Relaxed structures from a DFT study of Ni on Si's site at the Si core of the basal 90° Shockley partial in SiC (P63mc)

They can include metastable forms and reference structures, such as a clean host or a free molecule. Learned potentials proposed many of the starting structures, and made any amorphous part.

The defect in the dipole's cell (C448NiSi447, charge -1, net moment 1 μB), relaxed in r2SCAN:
896
Lattice="19.5527 -20.1928 -1.5565 17.7566 20.1928 1.5522 0 0 12.3107" pbc="T T T"
Si 8.975 -2.386 -0.186
C 8.89 -5.503 -0.064
C 17.571 -17.966 -0.016
Si 19.362 -17.343 -0.01
C 19.45 -15.45 -0.011
Si 15.933 -14.798 -0.011
Si 21.239 -14.824 -0.012
C 15.968 -12.906 -0.011
C 21.282 -12.922 -0.013
Si 14.203 -12.277 -0.013
Si 19.509 -12.289 -0.013
Si 24.852 -12.31 -0.02
C 14.204 -10.402 -0.014
C 19.52 -10.396 -0.012
C 24.865 -10.399 -0.014
Si 12.429 -9.791 -0.016
Si 17.742 -9.766 -0.012
Si 23.084 -9.755 -0.012
Si 28.433 -9.761 -0.015
C 12.413 -7.916 -0.02
C 17.722 -7.873 -0.011
C 23.077 -7.845 -0.009
C 28.443 -7.835 -0.008
Si 8.884 -7.353 -0.036
Si 14.172 -7.283 -0.013
Si 19.492 -7.24 -0.01
Si 24.86 -7.196 -0.009
Si 30.236 -7.21 -0.013
C 14.132 -5.405 -0.01
C 19.44 -5.35 -0.008
C 24.834 -5.287 -0.004
C 30.264 -5.3 -0.014
Si 10.646 -4.887 -0.02
Si 5.408 -4.812 -0.022
Si 15.877 -4.748 -0.007
Si 21.207 -4.704 -0.01
Si 32.08 -4.692 -0.008
Si 26.626 -4.615 0.03
C 10.654 -3.056 -0.009
C 5.49 -2.925 -0.019
C 15.777 -2.857 0
C 21.092 -2.81 -0.013
C 32.165 -2.788 -0.01
Si 13.992 -2.255 0.002
Si 3.788 -2.238 0.011
Si 19.274 -2.197 -0.007
Si 24.671 -2.107 0.008
Si 30.373 -2.121 -0.021
C 13.788 -0.367 0.027
C 19.063 -0.312 -0.006
C 36.003 -0.304 -0.007
C 26.582 -2.69 0.087
C 4.053 -0.346 0.071
Si 5.93 0.243 0.122
Si 11.994 0.228 0.07
Si 27.192 0.547 0.448
Si 9.407 0.204 1.202
C 8.072 -3.027 1.362
Si 25.088 0.543 1.429
C 8.968 2.095 1.413
C 20.228 -17.98 1.532
Si 22.035 -17.363 1.536
C 22.117 -15.466 1.529
C 16.804 -15.432 1.527
Si 23.917 -14.851 1.521
Si 18.58 -14.809 1.527
C 13.324 -12.881 1.527
C 18.622 -12.912 1.526
C 23.952 -12.94 1.521
Si 16.854 -12.282 1.526
Si 22.177 -12.295 1.525
C 11.549 -10.408 1.525
C 16.86 -10.398 1.526
C 22.191 -10.395 1.527
C 27.539 -10.411 1.523
Si 9.772 -9.806 1.522
Si 15.084 -9.777 1.526
Si 20.408 -9.761 1.527
Si 25.76 -9.754 1.525
C 9.765 -7.94 1.51
C 15.064 -7.893 1.525
C 20.393 -7.861 1.529
C 25.763 -7.833 1.53
Si 11.531 -7.325 1.525
Si 16.826 -7.257 1.528
Si 22.17 -7.223 1.529
Si 27.55 -7.188 1.536
C 6.256 -5.455 1.515
C 11.51 -5.463 1.528
C 16.775 -5.371 1.531
C 22.123 -5.329 1.531
C 27.559 -5.273 1.549
Si 8.03 -4.877 1.456
Si 13.244 -4.787 1.529
Si 18.531 -4.725 1.531
Si 23.899 -4.671 1.531
Si 29.386 -4.659 1.537
C 2.887 -2.87 1.541
C 13.17 -2.896 1.541
C 18.417 -2.832 1.533
C 23.785 -2.777 1.529
C 29.457 -2.766 1.541
Si 6.372 -2.358 1.526
Si 11.398 -2.311 1.526
Si 16.616 -2.217 1.54
Si 21.95 -2.172 1.528
Si 33.113 -2.175 1.531
C 1.342 -0.317 1.55
C 21.707 -0.29 1.519
C 33.35 -0.282 1.499
Si 19.907 0.329 1.533
Si 35.152 0.335 1.523
Si 29.926 0.39 1.54
C 14.385 2.177 1.549
C 19.729 2.221 1.539
Si 5.179 2.796 1.544
Si 10.754 2.756 1.515
Si 16.158 2.82 1.544
Si 21.476 2.864 1.535
Si 31.849 2.891 1.545
C 5.247 4.697 1.535
C 10.688 4.658 1.531
C 16.069 4.711 1.541
C 21.397 4.751 1.542
C 31.917 4.779 1.543
Si 7.055 5.307 1.508
Si 12.47 5.314 1.539
Si 17.841 5.354 1.541
Si 23.149 5.406 1.547
Si 28.421 5.458 1.546
C 7.076 7.228 1.527
C 12.444 7.225 1.541
C 17.798 7.25 1.542
C 23.117 7.287 1.545
C 28.424 7.325 1.541
Si 10.654 7.853 1.538
Si 16.014 7.869 1.542
Si 21.342 7.888 1.542
Si 26.649 7.917 1.545
C 10.658 9.769 1.543
C 16.007 9.764 1.544
C 21.328 9.767 1.541
C 26.644 9.78 1.537
Si 14.229 10.401 1.544
Si 19.558 10.396 1.543
Si 24.867 10.384 1.538
C 14.251 12.307 1.548
C 19.571 12.288 1.544
C 24.866 12.253 1.534
Si 16.039 12.93 1.547
Si 21.347 12.899 1.542
C 21.389 14.782 1.543
Si 17.889 15.45 1.55
Si 27.664 -2.092 1.613
C 11.157 -0.422 1.592
C 16.397 -0.331 1.557
Si 3.148 0.302 1.567
Si 14.576 0.284 1.582
C 3.35 2.194 1.55
C 30.08 2.286 1.56
C 24.903 2.398 1.555
Si 26.656 3.001 1.604
C 26.659 4.858 1.575
C 16.095 14.824 1.55
C 18.002 17.347 1.556
Si 16.251 17.994 1.553
C 6.744 -0.522 1.759
C 28.175 -0.247 1.786
C 8.277 -0.527 2.471
Si 8.809 -2.358 2.905
Si 8.883 -7.34 3.045
C 8.879 -5.479 3.019
Si 10.619 -4.832 3.049
Si 24.682 -2.114 3.044
C 24.385 -0.235 3.004
C 30.822 -0.248 3.027
Si 22.552 0.36 3.048
Si 7.94 2.718 2.972
C 7.953 4.641 3.026
C 17.574 -17.964 3.065
Si 19.362 -17.341 3.069
C 19.45 -15.448 3.067
Si 15.946 -14.782 3.067
Si 21.238 -14.823 3.066
C 15.976 -12.896 3.066
C 21.281 -12.921 3.064
Si 14.206 -12.278 3.067
Si 19.509 -12.288 3.066
Si 24.854 -12.312 3.058
C 14.207 -10.403 3.065
C 19.52 -10.396 3.066
C 24.866 -10.4 3.064
Si 12.431 -9.795 3.063
Si 17.741 -9.767 3.066
Si 23.084 -9.756 3.066
Si 28.433 -9.76 3.065
C 12.419 -7.925 3.058
C 17.721 -7.874 3.067
C 23.077 -7.845 3.068
C 28.443 -7.834 3.075
Si 14.175 -7.284 3.062
Si 19.491 -7.24 3.068
Si 24.86 -7.197 3.068
Si 30.235 -7.206 3.079
C 14.135 -5.406 3.064
C 19.438 -5.351 3.07
C 24.833 -5.289 3.069
C 30.264 -5.291 3.089
Si 5.409 -4.817 3.065
Si 15.877 -4.746 3.07
Si 21.204 -4.705 3.069
Si 32.087 -4.697 3.078
Si 26.623 -4.618 3.076
C 5.495 -2.939 3.073
C 10.576 -2.936 3.056
C 15.774 -2.853 3.077
C 21.086 -2.813 3.068
C 32.183 -2.803 3.083
C 26.57 -2.69 3.077
Si 3.783 -2.248 3.081
Si 13.984 -2.248 3.085
Si 19.271 -2.197 3.072
Si 30.41 -2.109 3.079
C 13.704 -0.366 3.139
C 3.97 -0.349 3.111
C 19.055 -0.313 3.069
C 36 -0.302 3.073
Si 5.763 0.24 3.147
Si 0.499 0.321 3.092
Si 17.256 0.311 3.084
Si 32.562 0.36 3.059
C 6.066 2.131 3.067
C 11.664 2.119 3.086
C 17.073 2.204 3.08
C 22.35 2.249 3.08
C 32.71 2.255 3.076
C 27.525 2.382 3.146
Si 13.456 2.781 3.089
Si 18.83 2.842 3.077
Si 24.066 2.936 3.099
Si 34.48 2.869 3.077
Si 29.274 2.999 3.093
C 13.378 4.68 3.08
C 18.742 4.73 3.079
C 24.026 4.809 3.098
C 29.297 4.854 3.081
Si 9.758 5.278 3.065
Si 15.159 5.334 3.082
Si 20.503 5.373 3.08
Si 31.066 5.435 3.082
Si 25.778 5.453 3.103
C 9.758 7.206 3.075
C 15.123 7.237 3.082
C 20.462 7.264 3.081
C 25.766 7.32 3.088
Si 7.977 7.863 3.07
Si 13.334 7.859 3.082
Si 18.684 7.878 3.081
Si 23.992 7.907 3.083
Si 29.308 7.919 3.08
C 13.332 9.765 3.084
C 18.672 9.766 3.082
C 23.982 9.774 3.078
Si 11.553 10.417 3.083
Si 16.898 10.399 3.083
Si 22.21 10.392 3.08
C 11.57 12.339 3.088
C 16.918 12.297 3.085
C 22.216 12.273 3.08
Si 18.699 12.918 3.084
Si 23.99 12.869 3.073
Si 13.366 12.95 3.086
C 13.413 14.849 3.089
C 18.753 14.808 3.087
Si 20.538 15.428 3.085
Si 15.22 15.467 3.089
C 15.327 17.365 3.091
Si 18.909 17.979 3.095
Si 11.824 0.219 3.187
Si 27.878 0.569 3.462
Si 8.339 0.213 4.293
C 8.058 -3.006 4.496
Si 29.976 0.541 4.495
C 8.795 2.081 4.503
C 20.225 -17.979 4.609
Si 22.031 -17.36 4.612
C 22.116 -15.465 4.604
C 16.803 -15.434 4.605
Si 18.58 -14.81 4.607
Si 23.916 -14.85 4.597
C 13.322 -12.887 4.605
C 18.622 -12.913 4.605
C 23.952 -12.939 4.597
Si 16.855 -12.282 4.606
Si 22.176 -12.295 4.603
C 11.55 -10.409 4.602
C 16.86 -10.397 4.606
C 22.19 -10.395 4.605
C 27.538 -10.411 4.6
Si 9.773 -9.808 4.598
Si 15.084 -9.775 4.604
Si 20.409 -9.761 4.605
Si 25.76 -9.753 4.603
C 9.766 -7.943 4.583
C 15.064 -7.89 4.603
C 20.394 -7.86 4.607
C 25.761 -7.831 4.608
Si 11.529 -7.323 4.589
Si 16.826 -7.256 4.606
Si 22.171 -7.221 4.607
Si 27.545 -7.176 4.614
C 6.257 -5.461 4.597
C 11.509 -5.457 4.581
C 16.775 -5.37 4.609
C 22.127 -5.325 4.608
C 27.536 -5.246 4.625
Si 8.021 -4.868 4.556
Si 13.25 -4.798 4.603
Si 18.531 -4.725 4.61
Si 23.907 -4.666 4.607
Si 29.338 -4.598 4.615
C 2.889 -2.864 4.622
C 13.184 -2.918 4.612
C 18.417 -2.832 4.613
C 23.809 -2.765 4.599
C 29.336 -2.625 4.613
Si 11.417 -2.365 4.626
Si 6.376 -2.299 4.609
Si 16.618 -2.217 4.617
Si 21.956 -2.169 4.603
Si 33.128 -2.173 4.613
C 1.354 -0.316 4.643
C 16.412 -0.331 4.623
C 21.694 -0.291 4.583
C 33.373 -0.283 4.607
Si 14.601 0.286 4.64
Si 19.899 0.328 4.603
Si 35.159 0.336 4.617
Si 25.106 0.392 4.592
C 3.363 2.188 4.635
C 14.401 2.179 4.623
C 19.72 2.221 4.616
C 24.951 2.292 4.626
C 30.143 2.396 4.618
Si 10.684 2.683 4.598
Si 5.198 2.782 4.628
Si 16.166 2.823 4.62
Si 21.464 2.865 4.616
Si 31.89 2.937 4.618
C 10.655 4.618 4.61
C 5.253 4.687 4.615
C 16.074 4.713 4.619
C 21.391 4.753 4.619
C 26.656 4.846 4.641
C 31.94 4.811 4.618
Si 7.062 5.294 4.588
Si 12.453 5.294 4.616
Si 17.843 5.355 4.619
Si 23.139 5.42 4.625
Si 28.421 5.45 4.629
C 7.079 7.221 4.604
C 12.436 7.214 4.618
C 17.8 7.251 4.62
C 23.112 7.296 4.622
C 28.423 7.321 4.621
Si 10.652 7.853 4.615
Si 16.015 7.869 4.62
Si 21.339 7.891 4.62
Si 26.649 7.918 4.623
C 10.658 9.77 4.62
C 16.007 9.764 4.621
C 21.326 9.77 4.619
C 26.643 9.78 4.614
Si 14.23 10.404 4.622
Si 19.556 10.397 4.621
Si 24.868 10.387 4.616
C 14.252 12.31 4.625
C 19.57 12.288 4.622
C 24.867 12.258 4.611
Si 16.04 12.93 4.624
Si 21.345 12.899 4.62
C 16.096 14.824 4.627
C 21.388 14.78 4.622
Si 17.89 15.451 4.627
C 18.003 17.349 4.633
Si 16.251 17.995 4.631
Si 27.369 -2.053 4.673
C 6.593 -0.403 4.688
Si 3.174 0.298 4.668
Si 26.664 2.983 4.666
C 11.027 -0.535 4.836
C 26.859 -0.228 4.762
C 9.484 -0.555 5.512
Si 8.975 -2.386 5.97
C 17.569 -17.966 6.145
Si 19.36 -17.344 6.149
C 19.45 -15.45 6.146
Si 15.932 -14.797 6.143
Si 21.238 -14.825 6.145
C 15.969 -12.906 6.143
C 21.281 -12.922 6.143
Si 14.203 -12.278 6.144
Si 19.509 -12.289 6.144
Si 24.852 -12.31 6.136
C 14.204 -10.402 6.142
C 19.52 -10.396 6.144
C 24.865 -10.399 6.142
Si 12.429 -9.792 6.141
Si 17.742 -9.766 6.145
Si 23.084 -9.755 6.143
Si 28.433 -9.76 6.14
C 12.413 -7.916 6.136
C 17.722 -7.873 6.145
C 23.076 -7.846 6.146
C 28.442 -7.833 6.148
Si 8.884 -7.353 6.12
Si 14.172 -7.283 6.143
Si 19.492 -7.24 6.146
Si 24.859 -7.196 6.148
Si 30.234 -7.205 6.14
C 8.89 -5.503 6.092
C 14.132 -5.405 6.146
C 19.44 -5.35 6.148
C 30.262 -5.292 6.137
Si 10.646 -4.887 6.136
Si 5.408 -4.812 6.134
Si 15.878 -4.748 6.148
Si 21.207 -4.703 6.148
Si 32.08 -4.687 6.146
C 10.654 -3.056 6.146
C 5.49 -2.925 6.137
C 21.092 -2.808 6.147
C 32.166 -2.786 6.14
Si 30.375 -2.092 6.138
C 24.24 -0.259 6.109
C 30.687 -0.21 6.081
Si 22.501 0.352 6.134
Si 32.5 0.37 6.123
C 11.691 2.12 6.142
C 22.345 2.248 6.149
Si 7.952 2.722 6.09
C 7.957 4.644 6.126
Si 9.759 5.282 6.144
Si 7.977 7.863 6.147
C 24.829 -5.288 6.153
Si 26.619 -4.614 6.185
C 15.778 -2.857 6.156
C 26.557 -2.693 6.237
Si 13.993 -2.254 6.158
Si 3.788 -2.238 6.166
Si 19.274 -2.196 6.151
Si 24.65 -2.112 6.167
C 13.789 -0.367 6.182
C 4.052 -0.345 6.227
C 19.063 -0.311 6.156
C 36.001 -0.303 6.157
Si 11.994 0.228 6.226
Si 0.49 0.322 6.171
Si 17.25 0.311 6.167
C 6.097 2.14 6.184
C 17.071 2.203 6.163
C 32.702 2.258 6.153
C 27.508 2.373 6.201
Si 13.468 2.793 6.153
Si 18.83 2.84 6.159
Si 24.067 2.936 6.152
Si 34.476 2.867 6.158
Si 29.262 2.952 6.168
C 13.383 4.687 6.155
C 18.742 4.729 6.159
C 24.024 4.809 6.154
C 29.29 4.827 6.164
Si 15.162 5.337 6.156
Si 20.503 5.372 6.16
Si 25.78 5.45 6.175
Si 31.058 5.425 6.158
C 9.758 7.209 6.152
C 15.124 7.239 6.158
C 20.463 7.263 6.16
C 25.766 7.319 6.162
Si 13.335 7.858 6.156
Si 18.684 7.878 6.16
Si 23.993 7.906 6.161
Si 29.308 7.919 6.159
C 13.334 9.763 6.159
C 18.672 9.765 6.16
C 23.982 9.774 6.156
Si 11.555 10.413 6.16
Si 16.898 10.399 6.161
Si 22.211 10.391 6.158
C 11.575 12.329 6.165
C 16.918 12.298 6.163
C 22.216 12.272 6.158
Si 13.368 12.948 6.166
Si 18.699 12.919 6.162
Si 23.991 12.866 6.152
C 13.418 14.846 6.17
C 18.753 14.81 6.165
Si 20.538 15.431 6.164
Si 15.223 15.466 6.168
C 15.336 17.362 6.17
Si 18.91 17.98 6.176
Si 5.93 0.243 6.278
Si 27.181 0.551 6.469
Si 9.407 0.204 7.357
C 8.072 -3.027 7.517
Si 8.03 -4.877 7.612
Si 25.115 0.546 7.559
C 8.968 2.095 7.568
C 20.225 -17.981 7.69
Si 22.034 -17.363 7.692
C 22.116 -15.467 7.685
C 16.797 -15.436 7.682
Si 23.916 -14.852 7.677
Si 18.575 -14.811 7.683
C 13.325 -12.886 7.682
C 18.62 -12.914 7.682
C 23.952 -12.94 7.677
Si 16.851 -12.286 7.682
Si 22.176 -12.295 7.681
C 11.549 -10.41 7.68
C 16.859 -10.4 7.682
C 22.191 -10.395 7.683
C 27.539 -10.41 7.678
Si 9.773 -9.809 7.677
Si 15.083 -9.778 7.682
Si 20.409 -9.761 7.683
Si 25.76 -9.753 7.681
C 9.765 -7.942 7.665
C 15.064 -7.894 7.68
C 20.393 -7.861 7.685
C 25.763 -7.833 7.685
Si 11.53 -7.326 7.68
Si 16.826 -7.257 7.684
Si 22.17 -7.223 7.685
Si 27.549 -7.184 7.691
C 6.257 -5.455 7.671
C 11.51 -5.464 7.684
C 16.775 -5.371 7.687
C 22.123 -5.329 7.687
C 27.558 -5.268 7.703
Si 13.244 -4.787 7.684
Si 18.531 -4.725 7.687
Si 23.9 -4.669 7.691
Si 29.386 -4.657 7.693
C 2.887 -2.87 7.697
C 13.17 -2.896 7.696
C 18.417 -2.832 7.69
C 23.787 -2.776 7.696
C 29.462 -2.773 7.694
Si 6.372 -2.358 7.681
Si 11.398 -2.311 7.681
Si 16.616 -2.217 7.697
Si 21.952 -2.171 7.691
Si 33.107 -2.174 7.686
Si 27.674 -2.061 7.733
C 11.157 -0.422 7.747
C 1.341 -0.317 7.708
C 16.397 -0.331 7.714
C 21.71 -0.289 7.694
C 28.203 -0.282 7.674
C 33.335 -0.281 7.674
Si 3.148 0.302 7.724
Si 14.576 0.284 7.738
Si 19.909 0.329 7.7
Si 35.143 0.335 7.69
Si 29.881 0.4 7.659
C 3.35 2.194 7.707
C 14.385 2.177 7.705
C 19.73 2.221 7.698
C 30.083 2.29 7.693
C 24.91 2.394 7.696
Si 5.179 2.796 7.7
Si 10.754 2.756 7.67
Si 16.158 2.82 7.701
Si 21.478 2.864 7.696
Si 31.842 2.891 7.691
C 5.246 4.697 7.691
C 10.688 4.659 7.686
C 16.069 4.712 7.697
C 21.398 4.751 7.699
C 31.919 4.78 7.695
C 26.657 4.862 7.713
Si 7.054 5.307 7.664
Si 12.47 5.315 7.694
Si 17.841 5.354 7.697
Si 23.151 5.404 7.705
Si 28.422 5.453 7.704
C 7.076 7.228 7.682
C 12.444 7.225 7.696
C 17.798 7.25 7.698
C 23.118 7.286 7.701
C 28.426 7.324 7.696
Si 10.654 7.853 7.693
Si 16.014 7.869 7.698
Si 21.343 7.887 7.699
Si 26.65 7.914 7.701
C 10.658 9.77 7.698
C 16.007 9.764 7.699
C 21.328 9.767 7.697
C 26.644 9.778 7.692
Si 14.229 10.402 7.7
Si 19.558 10.396 7.699
Si 24.868 10.383 7.694
C 14.252 12.307 7.703
C 19.571 12.288 7.7
C 24.866 12.253 7.69
Si 16.039 12.93 7.703
Si 21.347 12.899 7.697
C 16.095 14.823 7.706
C 21.389 14.782 7.699
Si 17.889 15.45 7.706
C 18.002 17.347 7.712
Si 16.251 17.994 7.71
Si 26.671 2.995 7.751
C 6.745 -0.522 7.914
C 8.278 -0.527 8.627
Si 8.809 -2.358 9.06
Si 7.941 2.718 9.127
C 17.563 -17.967 9.221
Si 19.356 -17.344 9.224
C 19.446 -15.45 9.222
Si 15.933 -14.794 9.222
Si 21.235 -14.824 9.221
C 15.97 -12.905 9.222
C 21.279 -12.922 9.22
Si 14.203 -12.281 9.222
Si 19.507 -12.289 9.221
Si 24.854 -12.312 9.213
C 14.206 -10.406 9.221
C 19.52 -10.397 9.222
C 24.867 -10.4 9.219
Si 12.431 -9.797 9.218
Si 17.741 -9.768 9.222
Si 23.085 -9.754 9.221
Si 28.432 -9.76 9.22
C 12.419 -7.926 9.214
C 17.721 -7.875 9.223
C 23.079 -7.844 9.223
C 28.442 -7.834 9.23
Si 8.883 -7.34 9.2
Si 14.174 -7.285 9.218
Si 19.491 -7.241 9.223
Si 24.863 -7.194 9.224
Si 30.235 -7.209 9.232
C 8.879 -5.479 9.174
C 14.135 -5.407 9.219
C 19.438 -5.352 9.226
C 24.84 -5.285 9.226
C 30.265 -5.301 9.243
Si 5.409 -4.818 9.22
Si 10.619 -4.832 9.204
Si 15.877 -4.747 9.225
Si 21.205 -4.705 9.226
Si 32.083 -4.696 9.231
Si 26.633 -4.603 9.234
C 5.495 -2.94 9.228
C 10.576 -2.936 9.211
C 15.773 -2.853 9.233
C 21.087 -2.814 9.227
C 32.174 -2.8 9.235
C 26.595 -2.667 9.238
Si 3.783 -2.248 9.236
Si 13.983 -2.248 9.24
Si 19.272 -2.198 9.23
Si 24.711 -2.109 9.204
Si 30.391 -2.121 9.232
C 19.056 -0.315 9.23
C 35.994 -0.303 9.234
C 24.46 -0.228 9.169
C 30.731 -0.247 9.195
Si 17.256 0.311 9.242
Si 22.592 0.363 9.212
Si 32.51 0.363 9.22
C 6.066 2.13 9.223
C 11.664 2.119 9.241
C 17.075 2.204 9.237
C 22.365 2.249 9.236
C 32.686 2.252 9.233
Si 13.456 2.781 9.245
Si 18.832 2.843 9.234
Si 34.465 2.866 9.234
Si 29.23 2.959 9.223
C 7.953 4.641 9.181
C 13.378 4.68 9.236
C 18.743 4.73 9.235
C 29.299 4.838 9.234
Si 9.758 5.278 9.22
Si 15.159 5.334 9.237
Si 20.504 5.373 9.237
Si 31.057 5.426 9.233
C 9.757 7.206 9.23
C 15.122 7.238 9.237
C 20.463 7.263 9.237
C 25.77 7.313 9.245
Si 7.977 7.863 9.225
Si 13.333 7.859 9.237
Si 18.684 7.878 9.236
Si 23.996 7.903 9.239
Si 29.309 7.915 9.236
C 13.332 9.765 9.239
C 18.672 9.765 9.237
C 23.983 9.772 9.234
Si 11.553 10.418 9.237
Si 16.898 10.399 9.238
Si 22.212 10.391 9.235
C 11.569 12.339 9.241
C 16.918 12.297 9.241
C 22.217 12.272 9.235
Si 18.699 12.918 9.24
Si 23.991 12.868 9.228
Si 13.365 12.951 9.241
C 18.753 14.808 9.243
C 13.411 14.85 9.243
Si 20.537 15.428 9.24
Si 15.218 15.468 9.244
C 15.324 17.367 9.246
C 13.702 -0.366 9.295
C 3.971 -0.35 9.266
Si 5.764 0.24 9.302
Si 11.824 0.219 9.342
Si 0.496 0.32 9.251
C 27.512 2.4 9.259
Si 24.087 2.93 9.253
C 24.033 4.805 9.253
Si 25.79 5.44 9.259
Si 18.908 17.979 9.251
Ni 27.833 0.436 9.517
Si 8.339 0.213 10.449
C 9.766 -7.944 10.738
Si 11.529 -7.323 10.744
C 11.509 -5.458 10.737
Si 8.021 -4.868 10.711
C 8.058 -3.006 10.651
C 21.715 -0.291 10.736
Si 29.845 0.508 10.653
C 8.795 2.081 10.658
Si 7.062 5.294 10.743
C 20.224 -17.979 10.761
Si 22.031 -17.36 10.765
C 22.115 -15.465 10.758
C 16.796 -15.438 10.761
Si 18.575 -14.812 10.761
Si 23.916 -14.85 10.752
C 13.321 -12.892 10.761
C 18.619 -12.915 10.761
C 23.952 -12.939 10.752
Si 16.852 -12.285 10.761
Si 22.176 -12.295 10.757
C 11.55 -10.41 10.757
C 16.859 -10.4 10.761
C 22.191 -10.395 10.759
C 27.539 -10.412 10.755
Si 9.773 -9.809 10.752
Si 15.083 -9.776 10.759
Si 20.409 -9.76 10.76
Si 25.761 -9.753 10.758
C 15.063 -7.891 10.759
C 20.395 -7.86 10.762
C 25.762 -7.832 10.763
Si 16.825 -7.256 10.761
Si 22.173 -7.22 10.762
Si 27.546 -7.177 10.768
C 6.257 -5.461 10.752
C 16.774 -5.371 10.764
C 22.131 -5.323 10.764
C 27.539 -5.25 10.782
Si 13.25 -4.798 10.758
Si 18.53 -4.726 10.765
Si 23.912 -4.662 10.762
Si 29.345 -4.616 10.77
C 2.889 -2.865 10.777
C 13.184 -2.918 10.768
C 18.415 -2.834 10.768
C 23.822 -2.761 10.755
C 29.355 -2.667 10.772
Si 11.417 -2.365 10.781
Si 6.376 -2.299 10.764
Si 16.617 -2.217 10.772
Si 21.966 -2.17 10.758
Si 33.118 -2.176 10.765
Si 27.437 -2.036 10.833
C 6.594 -0.403 10.843
C 1.356 -0.318 10.797
C 16.41 -0.331 10.778
C 33.339 -0.284 10.761
Si 3.176 0.297 10.822
Si 14.6 0.286 10.795
Si 19.91 0.328 10.757
Si 35.142 0.335 10.772
Si 25.23 0.416 10.75
C 3.364 2.188 10.79
C 14.4 2.179 10.778
C 19.728 2.221 10.771
C 24.97 2.296 10.786
C 30.082 2.349 10.774
Si 10.684 2.684 10.754
Si 5.199 2.782 10.783
Si 16.166 2.823 10.775
Si 21.474 2.864 10.77
Si 26.697 2.946 10.798
Si 31.848 2.911 10.77
C 10.655 4.618 10.765
C 5.254 4.686 10.771
C 16.073 4.713 10.774
C 21.396 4.752 10.774
C 26.664 4.831 10.804
C 31.921 4.79 10.774
Si 12.453 5.295 10.771
Si 17.843 5.356 10.774
Si 23.146 5.417 10.779
Si 28.424 5.438 10.778
C 7.079 7.221 10.76
C 12.436 7.214 10.773
C 17.8 7.251 10.775
C 23.114 7.293 10.777
C 28.426 7.314 10.776
Si 10.652 7.854 10.77
Si 16.015 7.87 10.775
Si 21.341 7.89 10.776
Si 26.652 7.911 10.779
C 10.658 9.77 10.774
C 16.007 9.765 10.776
C 21.327 9.769 10.774
C 26.644 9.776 10.77
Si 14.229 10.404 10.777
Si 19.557 10.397 10.776
Si 24.869 10.384 10.771
C 14.251 12.31 10.779
C 19.57 12.287 10.778
C 24.867 12.256 10.766
Si 16.039 12.931 10.779
Si 21.346 12.898 10.775
C 16.094 14.825 10.782
C 21.388 14.78 10.777
Si 17.889 15.452 10.782
C 18.001 17.35 10.789
Si 16.247 17.994 10.787
C 11.027 -0.535 10.991
C 27.037 -0.213 11.084
C 9.484 -0.555 11.668
C 24.29 -0.249 12.248
C 30.61 -0.226 12.237
Si 7.952 2.722 12.246
Si 0.491 0.322 12.322
Si 17.25 0.31 12.319
Si 22.53 0.354 12.276
Si 32.472 0.367 12.278
C 6.097 2.14 12.339
C 11.69 2.12 12.297
C 17.072 2.203 12.316
C 22.355 2.248 12.304
C 32.68 2.251 12.307
Si 13.468 2.793 12.308
Si 18.831 2.84 12.312
Si 24.078 2.937 12.305
Si 29.247 2.942 12.337
Si 34.465 2.863 12.311
C 7.957 4.644 12.281
C 13.383 4.687 12.311
C 18.742 4.729 12.313
C 24.029 4.808 12.311
C 29.289 4.818 12.324
Si 9.759 5.282 12.3
Si 15.162 5.337 12.311
Si 20.504 5.372 12.313
Si 25.786 5.441 12.329
Si 31.054 5.419 12.315
C 9.758 7.209 12.308
C 15.124 7.239 12.313
C 20.463 7.263 12.314
C 25.769 7.313 12.32
Si 7.977 7.863 12.302
Si 13.335 7.858 12.311
Si 18.684 7.878 12.314
Si 23.995 7.903 12.316
Si 29.308 7.917 12.312
C 13.334 9.762 12.314
C 18.672 9.765 12.315
C 23.983 9.772 12.311
Si 11.555 10.412 12.315
Si 16.898 10.399 12.316
Si 22.211 10.39 12.313
C 11.575 12.326 12.32
C 16.918 12.298 12.318
C 22.217 12.271 12.313
Si 13.368 12.948 12.32
Si 18.699 12.919 12.317
Si 23.991 12.866 12.307
C 13.417 14.847 12.324
C 18.752 14.81 12.32
Si 20.538 15.43 12.319
Si 15.221 15.467 12.323
C 15.33 17.365 12.326
Si 18.91 17.98 12.331
C 27.502 2.364 12.402
